Relaxed structures from a DFT study of a vacancy of O at the 180° domain wall on (100) in polar orthorhombic (Pca21) HfO2

They can include metastable forms and reference structures, such as a clean host or a free molecule. Learned potentials proposed many of the starting structures, and made any amorphous part.

The defect with the wall at one place (Hf64O127), relaxed in r2SCAN+rVV10:
191
Lattice="5.0433 5.0175 0 -5.0433 5.0175 0 0.0001 -0.3324 41.897" pbc="T T T"
O -1.272 3.898 0.116
O 3.772 3.898 0.116
O -3.833 6.083 0.501
O 1.21 6.083 0.5
Hf -0.206 2.415 1.139
Hf -0.206 7.432 1.139
Hf -2.686 4.73 1.476
Hf 2.357 4.73 1.476
O -1.023 5.82 2.095
O 4.021 5.82 2.095
O 1.081 3.364 2.494
O 1.081 8.382 2.494
O -1.45 3.392 2.727
O -1.45 8.409 2.727
O -3.473 5.742 3.202
O 1.57 5.742 3.202
Hf -0.197 4.743 3.762
Hf -0.197 9.761 3.762
Hf 2.335 2.38 4.094
Hf 2.335 7.397 4.094
O -0.916 1.39 4.657
O -0.916 6.407 4.657
O 1.072 3.744 5.131
O 1.072 8.761 5.131
O -1.448 3.748 5.338
O 3.596 3.748 5.338
O -3.421 6.403 5.842
O 1.622 6.403 5.842
Hf -0.192 2.377 6.384
Hf -0.192 7.394 6.384
Hf -2.71 4.715 6.715
Hf 2.333 4.715 6.715
O -0.892 5.698 7.255
O 4.151 5.698 7.255
O 1.081 3.339 7.761
O 1.081 8.357 7.761
O -1.443 3.339 7.957
O -1.443 8.356 7.957
O -3.418 5.691 8.465
O 1.625 5.691 8.464
Hf -0.184 4.694 9.003
Hf -0.183 9.712 9.003
Hf 2.335 2.361 9.335
Hf 2.335 7.379 9.335
O -0.902 1.357 9.877
O -0.902 6.374 9.877
O 1.075 3.713 10.381
O 1.075 8.73 10.381
O -1.442 3.708 10.59
O 3.601 3.708 10.589
O -3.429 6.365 11.062
O 1.614 6.364 11.061
Hf -0.185 2.325 11.625
Hf -0.185 7.343 11.625
Hf -2.716 4.691 11.957
Hf 2.327 4.691 11.957
O -0.943 5.683 12.523
O 4.1 5.683 12.523
O 1.083 3.317 12.988
O 1.083 8.335 12.988
O -1.436 3.296 13.225
O -1.436 8.313 13.225
O -3.541 5.738 13.624
O 1.502 5.738 13.624
Hf -0.152 4.641 14.246
Hf -0.152 9.659 14.246
Hf 2.332 2.317 14.577
Hf 2.332 7.335 14.578
O -1.313 5.969 15.228
O 3.731 5.969 15.228
O -3.792 3.778 15.602
O 1.252 3.778 15.602
O -1.247 3.508 15.84
O -1.247 8.525 15.839
O 1.315 1.316 16.214
O 1.315 6.334 16.214
Hf -2.328 4.968 16.864
Hf 2.715 4.968 16.864
Hf 0.156 2.645 17.196
Hf 0.156 7.662 17.196
O -1.501 1.55 17.816
O -1.501 6.567 17.817
O -3.603 3.989 18.219
O 1.44 3.99 18.219
O 3.964 3.971 18.449
O -1.078 3.971 18.451
O 0.943 1.605 18.921
O 0.943 6.622 18.923
Hf -2.322 2.595 19.483
Hf 2.72 2.596 19.484
Hf -4.855 4.96 19.816
Hf 0.188 4.959 19.819
O -1.619 5.933 20.377
O 3.428 5.935 20.376
O -3.596 3.576 20.857
O 1.447 3.576 20.858
O -1.069 8.585 21.048
O -1.071 3.57 21.053
O 0.891 0.904 21.573
O 0.895 5.925 21.575
Hf -2.332 4.918 22.102
Hf 2.717 4.927 22.105
Hf 0.181 2.594 22.444
Hf 0.184 7.613 22.433
O -1.652 1.617 22.966
O -1.632 6.617 22.962
O -3.597 3.943 23.497
O 1.444 3.963 23.491
O 3.966 3.953 23.649
O -1.079 3.953 23.67
O 0.895 1.602 24.187
O 0.854 6.634 24.223
Hf -2.346 2.575 24.738
Hf 2.725 2.57 24.703
Hf -4.816 4.896 25.037
Hf 0.188 4.91 25.049
O -1.628 5.891 25.579
O 3.383 5.869 25.575
O 1.444 3.51 26.11
O -1.131 3.498 26.274
O -1.004 8.537 26.256
O 0.862 0.817 26.804
O 0.907 5.879 26.8
Hf -2.367 4.866 27.302
Hf 2.731 4.87 27.312
Hf 0.18 2.539 27.668
Hf 0.165 7.532 27.68
O -1.63 1.536 28.198
O -1.675 6.582 28.172
O -3.602 3.868 28.671
O 1.443 3.901 28.714
O -1.081 3.892 28.885
O 3.96 3.897 28.892
O 0.872 1.536 29.411
O 0.867 6.553 29.434
Hf -2.339 2.512 29.935
Hf 2.702 2.517 29.939
Hf 0.181 4.844 30.279
Hf -4.867 4.855 30.276
O -1.653 5.827 30.796
O 3.396 5.83 30.805
O -3.607 3.48 31.316
O 1.436 3.47 31.333
O -1.084 3.472 31.505
O -1.081 8.493 31.505
O 0.874 0.804 32.032
O 0.877 5.818 32.038
Hf -2.344 4.834 32.553
Hf 2.7 4.831 32.559
Hf 0.179 2.499 32.897
Hf 0.179 7.515 32.892
O -1.642 1.507 33.421
O -1.642 6.526 33.417
O -3.602 3.857 33.941
O 1.441 3.858 33.949
O -1.085 3.856 34.128
O 3.959 3.855 34.129
O 0.882 1.5 34.644
O 0.879 6.52 34.645
Hf -2.339 2.481 35.177
Hf 2.705 2.48 35.178
Hf -4.856 4.815 35.509
Hf 0.188 4.816 35.51
O -1.631 5.806 36.047
O 3.413 5.807 36.047
O -3.599 3.445 36.558
O 1.444 3.443 36.559
O -1.076 3.45 36.76
O -1.076 8.467 36.761
O 0.908 0.784 37.237
O 0.909 5.801 37.237
Hf -2.339 4.814 37.799
Hf 2.705 4.814 37.799
Hf 0.194 2.451 38.132
Hf 0.194 7.468 38.132
O -1.575 1.452 38.689
O -1.575 6.47 38.689
O -3.596 3.803 39.167
O 1.447 3.803 39.168
O -1.084 3.83 39.398
O 3.959 3.829 39.398
O 1.019 1.374 39.798
O 1.019 6.391 39.798
Hf -2.36 2.463 40.416
Hf 2.683 2.464 40.416
Hf -4.84 4.779 40.754
Hf 0.203 4.779 40.754
O -1.213 1.111 41.392
O -1.213 6.128 41.392
O 1.268 3.295 41.778
O 1.268 8.313 41.778

The defect with the wall at one place (Hf64O127), relaxed in r2SCAN+rVV10:
191
Lattice="5.0433 5.0175 0 -5.0433 5.0175 0 0.0001 -0.3324 41.897" pbc="T T T"
O -1.28 3.879 0.123
O 3.764 3.879 0.123
O -3.841 6.072 0.496
O 1.202 6.072 0.495
Hf -0.197 2.42 1.147
Hf -0.197 7.437 1.147
Hf -2.682 4.744 1.478
Hf 2.362 4.744 1.478
O -1.026 5.839 2.1
O 4.017 5.839 2.1
O 1.078 3.398 2.5
O 1.078 8.416 2.5
O -1.446 3.418 2.735
O -1.446 8.436 2.735
O -3.471 5.785 3.202
O 1.573 5.785 3.202
Hf -0.202 4.793 3.767
Hf 4.841 4.793 3.767
Hf 2.33 2.427 4.1
Hf 2.33 7.445 4.1
O -0.911 1.452 4.66
O -0.911 6.469 4.661
O 1.072 3.81 5.137
O 1.072 8.828 5.137
O -1.454 3.818 5.338
O 3.59 3.817 5.339
O -3.424 6.478 5.852
O 1.619 6.478 5.852
Hf -0.193 2.465 6.388
Hf -0.193 7.482 6.388
Hf -2.709 4.794 6.722
Hf 2.333 4.793 6.722
O -0.892 5.786 7.253
O 4.151 5.785 7.251
O 1.072 3.439 7.773
O 1.072 8.457 7.773
O -1.448 3.435 7.95
O -1.448 8.453 7.952
O -3.404 5.793 8.481
O 1.64 5.793 8.479
Hf -0.192 4.816 9.003
Hf 4.85 4.817 9.002
Hf 2.33 2.479 9.345
Hf 2.33 7.495 9.341
O -0.879 1.505 9.862
O -0.876 6.524 9.864
O 1.073 3.857 10.398
O 1.072 8.875 10.395
O -1.453 3.861 10.558
O 3.592 3.858 10.562
O -3.399 6.53 11.108
O 1.646 6.532 11.104
Hf -0.194 2.496 11.62
Hf -0.189 7.523 11.617
Hf -2.708 4.828 11.954
Hf 2.337 4.828 11.965
O -0.86 0.781 12.474
O -0.881 5.819 12.47
O 1.073 3.456 13.016
O 1.071 8.493 13.021
O -1.447 3.468 13.162
O -1.446 8.486 13.183
O -3.371 5.8 13.746
O 1.632 5.814 13.708
Hf -0.206 4.851 14.22
Hf 4.868 4.844 14.254
Hf 2.331 2.513 14.566
Hf 2.294 7.542 14.554
O -0.858 1.552 15.089
O -0.893 6.551 15.092
O 1.074 3.914 15.628
O -1.519 3.902 15.771
O 3.65 3.922 15.789
O 1.615 1.546 16.319
O 1.659 6.604 16.319
Hf -0.211 2.552 16.828
Hf -0.155 7.574 16.818
Hf -2.689 4.907 17.195
Hf 2.338 4.882 17.184
O -0.894 0.87 17.715
O -0.848 5.857 17.686
O 1.077 3.521 18.231
O 1.079 8.572 18.185
O -1.439 3.528 18.41
O 3.602 3.532 18.404
O -3.392 5.888 18.947
O 1.645 5.887 18.924
Hf -0.181 4.905 19.455
Hf 4.86 4.91 19.451
Hf -2.699 2.564 19.792
Hf 2.339 2.575 19.795
O -0.879 1.588 20.325
O -0.874 6.609 20.315
O -3.958 3.941 20.828
O 1.085 3.951 20.846
O -1.439 3.945 21.027
O 3.607 3.948 21.027
O 1.635 1.6 21.548
O 1.639 6.614 21.541
Hf -0.178 2.592 22.079
Hf -0.177 7.606 22.073
Hf -2.704 4.923 22.406
Hf 2.339 4.921 22.412
O -0.895 0.909 22.949
O -0.895 5.925 22.944
O 1.078 3.569 23.459
O 1.078 8.588 23.451
O -1.44 3.576 23.662
O 3.604 3.574 23.662
O -3.423 5.933 24.137
O 1.617 5.936 24.135
Hf -0.183 4.959 24.699
Hf 4.861 4.958 24.698
Hf -2.715 2.593 25.029
Hf 2.328 2.593 25.031
O -0.942 1.6 25.596
O -0.942 6.618 25.595
O -3.96 3.965 26.06
O 1.083 3.966 26.062
O -1.436 3.987 26.299
O 3.608 3.987 26.299
O 1.502 1.546 26.697
O 1.503 6.564 26.697
Hf -0.153 2.641 27.32
Hf -0.153 7.658 27.32
Hf -2.712 4.966 27.65
Hf 2.331 4.966 27.65
O -1.313 1.313 28.303
O -1.313 6.331 28.302
O 1.248 3.507 28.674
O 1.248 8.525 28.673
O -1.252 3.775 28.915
O 3.792 3.775 28.915
O -3.73 5.967 29.286
O 1.312 5.968 29.285
Hf -2.334 2.316 29.939
Hf -2.334 7.334 29.939
Hf -4.893 4.641 30.268
Hf 0.151 4.641 30.268
O -1.502 5.74 30.893
O 3.541 5.74 30.893
O 1.432 3.295 31.288
O 1.432 8.313 31.288
O -1.087 3.319 31.53
O -1.087 8.337 31.53
O -4.1 5.684 31.988
O 0.944 5.684 31.988
Hf -2.331 4.691 32.56
Hf 2.712 4.691 32.56
Hf 0.181 2.322 32.889
Hf 0.181 7.34 32.889
O -1.613 1.342 33.459
O -1.613 6.359 33.459
O -3.608 3.706 33.922
O 1.436 3.706 33.922
O -1.083 3.709 34.141
O 3.961 3.709 34.141
O 0.905 1.351 34.631
O 0.905 6.369 34.631
Hf -2.342 2.361 35.184
Hf -2.342 7.379 35.184
Hf -4.864 4.692 35.51
Hf 0.179 4.692 35.511
O -1.617 5.702 36.063
O 3.426 5.702 36.063
O -3.605 3.344 36.553
O 1.438 3.344 36.553
O -1.087 3.348 36.772
O -1.087 8.365 36.773
O 0.907 0.694 37.236
O 0.907 5.712 37.236
Hf -2.343 4.731 37.806
Hf 2.701 4.731 37.805
Hf 0.188 2.362 38.135
Hf 0.188 7.38 38.135
O -1.581 1.369 38.706
O -1.581 6.387 38.706
O -3.611 3.735 39.164
O 1.432 3.735 39.164
O -1.093 3.758 39.406
O 3.951 3.758 39.406
O 1.016 1.314 39.801
O 1.016 6.332 39.801
Hf -2.375 2.413 40.426
Hf 2.668 2.413 40.426
Hf -4.86 4.737 40.757
Hf 0.183 4.737 40.756
O -1.214 1.086 41.409
O -1.214 6.103 41.408
O 1.265 3.278 41.78
O 1.265 8.295 41.78

The defect with the wall at one place (Hf64O127), relaxed in r2SCAN+rVV10:
191
Lattice="5.0433 5.0175 0 -5.0433 5.0175 0 0.0001 -0.3324 41.897" pbc="T T T"
O -1.271 3.9 0.118
O 3.772 3.9 0.118
O -3.833 6.085 0.503
O 1.21 6.085 0.503
Hf -0.206 2.417 1.141
Hf -0.206 7.434 1.141
Hf -2.686 4.732 1.479
Hf 2.357 4.732 1.479
O -1.022 5.822 2.097
O 4.021 5.822 2.097
O 1.081 3.366 2.497
O 1.081 8.384 2.497
O -1.45 3.393 2.729
O -1.45 8.411 2.729
O -3.473 5.744 3.205
O 1.571 5.744 3.205
Hf -0.197 4.745 3.765
Hf -0.197 9.762 3.765
Hf 2.335 2.381 4.096
Hf 2.335 7.399 4.096
O -0.915 1.392 4.66
O -0.915 6.41 4.66
O 1.072 3.745 5.133
O 1.072 8.763 5.133
O -1.448 3.75 5.34
O 3.596 3.75 5.34
O -3.421 6.405 5.844
O 1.622 6.405 5.844
Hf -0.192 2.379 6.387
Hf -0.192 7.396 6.387
Hf -2.71 4.717 6.718
Hf 2.334 4.717 6.718
O -0.892 5.699 7.257
O 4.151 5.699 7.257
O 1.081 3.341 7.763
O 1.081 8.358 7.764
O -1.443 3.341 7.959
O -1.443 8.358 7.958
O -3.418 5.693 8.467
O 1.626 5.693 8.467
Hf -0.184 4.696 9.005
Hf -0.184 9.713 9.005
Hf 2.335 2.363 9.338
Hf 2.335 7.381 9.338
O -0.901 1.359 9.879
O -0.902 6.376 9.879
O 1.075 3.715 10.383
O 1.075 8.733 10.384
O -1.442 3.71 10.591
O 3.601 3.711 10.59
O -3.428 6.367 11.064
O 1.615 6.367 11.064
Hf -0.185 2.327 11.627
Hf -0.186 7.345 11.627
Hf -2.716 4.693 11.959
Hf 2.326 4.692 11.959
O -0.941 5.684 12.525
O 4.1 5.684 12.524
O 1.082 3.319 12.991
O 1.083 8.336 12.991
O -1.436 3.297 13.226
O -1.437 8.315 13.223
O -3.54 5.739 13.625
O 1.504 5.74 13.628
Hf -0.151 4.643 14.248
Hf -0.152 9.66 14.245
Hf 2.331 2.32 14.58
Hf 2.333 7.337 14.58
O -1.314 5.97 15.229
O 3.733 5.972 15.229
O -3.79 3.782 15.606
O 1.254 3.781 15.606
O -1.246 3.511 15.838
O -1.244 8.526 15.833
O 1.314 1.319 16.215
O 1.314 6.336 16.22
Hf -2.329 4.968 16.863
Hf 2.723 4.973 16.865
Hf 0.155 2.651 17.202
Hf 0.155 7.667 17.192
O -1.515 1.57 17.814
O -1.499 6.57 17.811
O -3.604 3.99 18.228
O 1.437 4.011 18.221
O 3.963 3.978 18.432
O -1.08 3.977 18.453
O 0.959 1.616 18.911
O 0.921 6.649 18.95
Hf -2.331 2.604 19.501
Hf 2.736 2.598 19.47
Hf -4.813 4.949 19.797
Hf 0.19 4.966 19.808
O -1.594 5.949 20.379
O 3.416 5.924 20.371
O 1.446 3.56 20.855
O -1.129 3.541 21.048
O -0.999 8.583 21.03
O 0.882 0.872 21.556
O 0.928 5.933 21.554
Hf -2.363 4.904 22.072
Hf 2.737 4.909 22.081
Hf 0.18 2.579 22.432
Hf 0.162 7.569 22.447
O -1.62 1.571 22.974
O -1.667 6.617 22.951
O -3.604 3.904 23.434
O 1.441 3.937 23.475
O -1.082 3.931 23.656
O 3.959 3.934 23.664
O 0.875 1.572 24.176
O 0.872 6.587 24.198
Hf -2.339 2.55 24.704
Hf 2.701 2.554 24.708
Hf -4.868 4.895 25.044
Hf 0.18 4.884 25.047
O -1.653 5.865 25.567
O 3.395 5.868 25.575
O -3.609 3.519 26.083
O 1.434 3.509 26.1
O -1.085 3.508 26.271
O -1.083 8.53 26.272
O 0.871 0.843 26.802
O 0.874 5.857 26.808
Hf -2.345 4.871 27.321
Hf 2.699 4.869 27.327
Hf 0.176 2.539 27.666
Hf 0.176 7.555 27.661
O -1.649 1.549 28.186
O -1.649 6.568 28.182
O -3.604 3.895 28.712
O 1.439 3.896 28.72
O -1.085 3.898 28.889
O 3.958 3.896 28.89
O 0.87 1.541 29.42
O 0.867 6.561 29.422
Hf -2.342 2.518 29.941
Hf 2.702 2.517 29.942
Hf -4.863 4.854 30.28
Hf 0.181 4.854 30.281
O -1.652 5.83 30.802
O 3.391 5.83 30.802
O -3.605 3.476 31.332
O 1.438 3.475 31.334
O -1.081 3.476 31.507
O -1.081 8.494 31.507
O 0.876 0.805 32.037
O 0.876 5.823 32.037
Hf -2.342 4.835 32.559
Hf 2.701 4.834 32.559
Hf 0.181 2.502 32.898
Hf 0.181 7.519 32.898
O -1.641 1.511 33.421
O -1.641 6.528 33.421
O -3.601 3.861 33.949
O 1.443 3.861 33.95
O -1.083 3.858 34.13
O 3.96 3.858 34.131
O 0.882 1.504 34.647
O 0.881 6.522 34.647
Hf -2.337 2.483 35.18
Hf 2.706 2.483 35.18
Hf -4.854 4.818 35.513
Hf 0.189 4.818 35.513
O -1.629 5.809 36.05
O 3.414 5.809 36.05
O -3.598 3.446 36.562
O 1.446 3.446 36.562
O -1.075 3.452 36.763
O -1.075 8.47 36.763
O 0.91 0.786 37.24
O 0.91 5.804 37.24
Hf -2.338 4.816 37.802
Hf 2.706 4.816 37.802
Hf 0.195 2.453 38.135
Hf 0.195 7.471 38.135
O -1.574 1.455 38.692
O -1.574 6.472 38.692
O -3.595 3.805 39.171
O 1.448 3.806 39.171
O -1.083 3.832 39.401
O 3.96 3.832 39.401
O 1.019 1.377 39.801
O 1.02 6.394 39.801
Hf -2.359 2.466 40.419
Hf 2.684 2.466 40.419
Hf -4.839 4.781 40.757
Hf 0.204 4.781 40.757
O -1.213 1.113 41.394
O -1.213 6.131 41.394
O 1.269 3.297 41.781
O 1.269 8.315 41.781

The defect with the wall at one place (Hf64O127), relaxed in r2SCAN+rVV10:
191
Lattice="5.0433 5.0175 0 -5.0433 5.0175 0 0.0001 -0.3324 41.897" pbc="T T T"
O -1.274 3.897 0.12
O 3.769 3.897 0.12
O -3.836 6.09 0.492
O 1.207 6.09 0.492
Hf -0.19 2.439 1.145
Hf -0.19 7.457 1.144
Hf -2.675 4.764 1.475
Hf 2.369 4.764 1.475
O -1.019 5.859 2.097
O 4.024 5.859 2.097
O 1.086 3.419 2.496
O 1.086 8.436 2.496
O -1.438 3.44 2.733
O -1.438 8.457 2.732
O -3.464 5.806 3.198
O 1.58 5.806 3.198
Hf -0.194 4.814 3.764
Hf 4.849 4.814 3.764
Hf 2.338 2.448 4.096
Hf 2.339 7.466 4.096
O -0.903 1.473 4.659
O -0.903 6.49 4.659
O 1.082 3.833 5.132
O 1.082 8.85 5.133
O -1.444 3.838 5.338
O 3.599 3.838 5.338
O -3.417 6.5 5.847
O 1.626 6.5 5.847
Hf -0.183 2.488 6.386
Hf -0.183 7.505 6.385
Hf -2.7 4.817 6.718
Hf 2.344 4.817 6.718
O -0.886 5.813 7.253
O 4.157 5.813 7.252
O 1.083 3.464 7.767
O 1.083 8.481 7.767
O -1.436 3.463 7.955
O -1.436 8.48 7.954
O -3.399 5.821 8.472
O 1.644 5.821 8.472
Hf -0.181 4.843 9.002
Hf 4.862 4.843 9.002
Hf 2.341 2.501 9.339
Hf 2.341 7.518 9.34
O -0.877 1.523 9.868
O -0.877 6.541 9.869
O -3.957 3.882 10.388
O 1.086 3.881 10.386
O -1.437 3.88 10.573
O 3.606 3.88 10.572
O -3.406 6.549 11.089
O 1.637 6.549 11.089
Hf -0.177 2.527 11.623
Hf -0.177 7.545 11.623
Hf -2.702 4.857 11.957
Hf 2.341 4.856 11.955
O -0.892 0.843 12.493
O -0.892 5.861 12.493
O 1.08 3.506 13.003
O 1.08 8.522 13.007
O -1.436 3.511 13.208
O 3.606 3.51 13.204
O -3.422 5.87 13.682
O 1.624 5.871 13.682
Hf -0.179 4.896 14.245
Hf 4.863 4.895 14.243
Hf 2.329 2.531 14.577
Hf 2.332 7.548 14.578
O -0.935 1.539 15.14
O -0.937 6.558 15.14
O -3.956 3.908 15.618
O 1.087 3.905 15.608
O -1.431 3.925 15.844
O 3.61 3.928 15.835
O 1.511 1.483 16.244
O 1.505 6.505 16.241
Hf -0.149 2.579 16.866
Hf -0.152 7.599 16.859
Hf -2.707 4.899 17.201
Hf 2.339 4.909 17.198
O -1.325 1.271 17.846
O -1.304 6.265 17.843
O 1.255 3.444 18.219
O 1.251 8.449 18.246
O 3.8 3.716 18.441
O -1.247 3.716 18.461
O -3.707 5.908 18.823
O 1.31 5.902 18.828
Hf -2.348 2.269 19.501
Hf -2.312 7.277 19.466
Hf 0.156 4.581 19.798
Hf 0.192 9.589 19.806
O -1.47 5.694 20.439
O 3.537 5.667 20.429
O 1.435 3.228 20.833
O -1.022 8.27 21.047
O -1.143 3.232 21.059
O -4.115 5.598 21.523
O 0.988 5.655 21.505
Hf -2.349 4.625 22.073
Hf 2.744 4.629 22.078
Hf 0.18 2.262 22.426
Hf 0.168 7.253 22.431
O -1.645 6.317 22.978
O 3.441 6.289 23
O -3.603 3.614 23.411
O 1.438 3.65 23.454
O -1.077 3.649 23.658
O -1.078 8.67 23.664
O 0.896 1.289 24.164
O 0.892 6.303 24.182
Hf -2.342 2.296 24.704
Hf -2.342 7.319 24.708
Hf 0.174 4.622 25.043
Hf 0.167 9.651 25.04
O -1.641 5.623 25.572
O 3.405 5.625 25.581
O 1.432 3.272 26.093
O 1.431 8.3 26.076
O -1.093 3.27 26.275
O -1.091 8.291 26.276
O -4.175 5.632 26.797
O 0.872 5.63 26.802
Hf -2.346 4.655 27.32
Hf 2.698 4.653 27.327
Hf 0.174 2.314 27.664
Hf 0.174 7.329 27.66
O -1.655 6.356 28.185
O 3.388 6.355 28.189
O -3.612 3.691 28.707
O 1.431 3.692 28.715
O -1.088 3.695 28.888
O -1.087 8.711 28.889
O 0.871 1.345 29.419
O 0.868 6.365 29.421
Hf -2.35 2.337 29.941
Hf -2.349 7.354 29.942
Hf -4.871 4.667 30.28
Hf 0.172 4.667 30.28
O -1.652 5.657 30.801
O 3.392 5.658 30.801
O 1.435 3.31 31.333
O 1.435 8.329 31.331
O -1.09 3.311 31.508
O -1.09 8.329 31.509
O 0.866 0.648 32.034
O 0.867 5.665 32.035
Hf -2.346 4.691 32.559
Hf 2.698 4.691 32.559
Hf 0.177 2.351 32.898
Hf 0.177 7.369 32.898
O -1.651 6.391 33.422
O 3.391 6.391 33.423
O -3.611 3.732 33.946
O 1.433 3.732 33.947
O -1.087 3.729 34.13
O 3.956 3.729 34.13
O 0.88 1.382 34.647
O 0.88 6.4 34.647
Hf -2.348 2.376 35.18
Hf -2.348 7.393 35.18
Hf -4.864 4.705 35.514
Hf 0.179 4.705 35.514
O -1.631 5.71 36.05
O 3.412 5.71 36.05
O -3.603 3.354 36.562
O 1.44 3.354 36.562
O -1.086 3.36 36.765
O -1.086 8.378 36.765
O 0.899 0.702 37.24
O 0.899 5.72 37.24
Hf -2.342 4.744 37.802
Hf 2.701 4.744 37.802
Hf 0.19 2.379 38.135
Hf 0.19 7.396 38.135
O -1.584 1.387 38.699
O -1.584 6.404 38.699
O -3.608 3.753 39.166
O 1.435 3.753 39.166
O -1.089 3.774 39.402
O 3.954 3.774 39.402
O 1.016 1.333 39.8
O 1.016 6.351 39.8
Hf -2.372 2.429 40.424
Hf 2.671 2.429 40.424
Hf -4.856 4.754 40.754
Hf 0.187 4.754 40.754
O -1.21 1.103 41.406
O -1.21 6.121 41.406
O 1.27 3.296 41.778
O 1.27 8.314 41.778

The defect with the wall at one place (Hf64O127), relaxed in r2SCAN+rVV10:
191
Lattice="5.0433 5.0175 0 -5.0433 5.0175 0 0.0001 -0.3324 41.897" pbc="T T T"
O -1.271 3.899 0.118
O 3.772 3.899 0.118
O -3.832 6.083 0.504
O 1.211 6.083 0.504
Hf -0.206 2.415 1.142
Hf -0.206 7.432 1.142
Hf -2.686 4.729 1.48
Hf 2.357 4.729 1.48
O -1.02 5.818 2.097
O 4.023 5.818 2.097
O 1.082 3.362 2.498
O 1.082 8.38 2.498
O -1.45 3.389 2.728
O -1.449 8.407 2.728
O -3.47 5.739 3.207
O 1.573 5.739 3.207
Hf -0.196 4.74 3.765
Hf -0.196 9.758 3.765
Hf 2.337 2.377 4.098
Hf 2.338 7.395 4.098
O -0.91 1.39 4.659
O -0.91 6.407 4.659
O 1.075 3.741 5.136
O 1.075 8.758 5.136
O -1.445 3.746 5.338
O 3.598 3.746 5.338
O -3.413 6.401 5.849
O 1.63 6.401 5.849
Hf -0.188 2.374 6.387
Hf -0.189 7.392 6.387
Hf -2.705 4.71 6.719
Hf 2.338 4.71 6.72
O -0.881 5.688 7.253
O 4.163 5.688 7.253
O 1.085 3.333 7.768
O 1.085 8.351 7.768
O -1.441 3.331 7.951
O -1.441 8.348 7.951
O -3.401 5.681 8.477
O 1.642 5.681 8.478
Hf -0.179 4.689 9.002
Hf -0.179 9.706 9.002
Hf 2.345 2.356 9.341
Hf 2.344 7.374 9.341
O -0.875 1.367 9.864
O -0.875 6.384 9.865
O 1.084 3.714 10.392
O 1.084 8.731 10.392
O -1.435 3.714 10.569
O 3.609 3.713 10.57
O -3.391 6.376 11.096
O 1.652 6.375 11.096
Hf -0.178 2.335 11.62
Hf -0.178 7.352 11.62
Hf -2.699 4.674 11.96
Hf 2.344 4.673 11.959
O 4.175 5.649 12.483
O -0.87 5.651 12.486
O 1.09 3.292 13.009
O 1.09 8.31 13.008
O -1.434 3.294 13.187
O -1.433 8.313 13.191
O -3.398 5.642 13.711
O 1.645 5.642 13.709
Hf -0.171 4.647 14.242
Hf -0.172 9.666 14.24
Hf 2.347 2.321 14.578
Hf 2.346 7.336 14.573
O -0.885 1.316 15.106
O -0.879 6.335 15.113
O 1.089 3.675 15.626
O 1.084 8.688 15.626
O -1.431 3.667 15.815
O 3.614 3.662 15.827
O -3.411 6.323 16.302
O 1.639 6.329 16.309
Hf -0.176 2.278 16.859
Hf -0.172 7.302 16.866
Hf -2.708 4.64 17.185
Hf 2.351 4.651 17.206
O -0.935 5.639 17.755
O 4.144 5.622 17.754
O 1.099 3.259 18.227
O 1.095 8.29 18.242
O -1.426 3.25 18.441
O -1.417 8.274 18.474
O -3.495 5.676 18.869
O 1.496 5.682 18.858
Hf -0.158 4.591 19.462
Hf -0.11 9.62 19.527
Hf 2.352 2.269 19.793
Hf 2.303 7.311 19.798
O -1.288 5.938 20.472
O 3.713 5.924 20.455
O 1.246 3.705 20.837
O -1.306 3.459 21.055
O -1.194 8.512 21.068
O 1.247 1.191 21.393
O 1.332 6.326 21.437
Hf -2.343 4.922 22.085
Hf 2.718 4.939 22.082
Hf 0.145 2.585 22.41
Hf 0.14 7.606 22.406
O -1.503 1.501 23.049
O -1.548 6.539 23.026
O -3.626 3.934 23.39
O 1.422 3.941 23.43
O -1.094 3.921 23.665
O 3.944 3.928 23.679
O 0.933 1.552 24.123
O 0.932 6.566 24.141
Hf -2.342 2.547 24.7
Hf 2.704 2.554 24.702
Hf -4.879 4.919 25.029
Hf 0.174 4.91 25.032
O -1.627 5.891 25.591
O 3.416 5.896 25.601
O -3.618 3.539 26.054
O 1.427 3.531 26.072
O -1.091 3.523 26.274
O -1.089 8.546 26.278
O 0.885 0.868 26.78
O 0.887 5.882 26.785
Hf -2.349 4.88 27.317
Hf 2.694 4.877 27.326
Hf 0.168 2.547 27.656
Hf 0.167 7.563 27.654
O -1.644 1.552 28.191
O -1.645 6.57 28.187
O -3.613 3.898 28.698
O 1.43 3.9 28.706
O -1.094 3.904 28.89
O 3.95 3.902 28.892
O 0.87 1.543 29.41
O 0.868 6.562 29.412
Hf -2.347 2.523 29.938
Hf 2.697 2.521 29.94
Hf -4.869 4.862 30.276
Hf 0.174 4.862 30.277
O -1.654 5.838 30.802
O 3.39 5.839 30.802
O -3.612 3.484 31.325
O 1.432 3.482 31.327
O -1.087 3.482 31.506
O -1.087 8.5 31.507
O 0.874 0.812 32.032
O 0.874 5.83 32.032
Hf -2.347 4.839 32.557
Hf 2.696 4.84 32.557
Hf 0.176 2.507 32.896
Hf 0.176 7.524 32.896
O -1.644 1.514 33.42
O -1.644 6.531 33.42
O -3.605 3.864 33.945
O 1.438 3.864 33.946
O -1.088 3.862 34.13
O 3.956 3.862 34.13
O 0.878 1.507 34.644
O 0.878 6.525 34.645
Hf -2.341 2.485 35.179
Hf 2.702 2.486 35.179
Hf -4.858 4.821 35.512
Hf 0.186 4.821 35.512
O -1.632 5.812 36.049
O 3.411 5.812 36.049
O -3.601 3.449 36.56
O 1.442 3.449 36.56
O -1.077 3.454 36.762
O -1.077 8.472 36.763
O 0.908 0.788 37.239
O 0.908 5.806 37.239
Hf -2.34 4.818 37.801
Hf 2.703 4.818 37.801
Hf 0.193 2.455 38.134
Hf 0.193 7.472 38.134
O -1.575 1.455 38.691
O -1.575 6.473 38.691
O -3.596 3.806 39.17
O 1.447 3.806 39.17
O -1.084 3.833 39.4
O 3.959 3.833 39.401
O 1.018 1.376 39.8
O 1.018 6.394 39.801
Hf -2.36 2.465 40.419
Hf 2.683 2.465 40.419
Hf -4.839 4.78 40.757
Hf 0.204 4.78 40.757
O -1.213 1.112 41.394
O -1.213 6.13 41.394
O 1.269 3.296 41.781
O 1.269 8.314 41.781
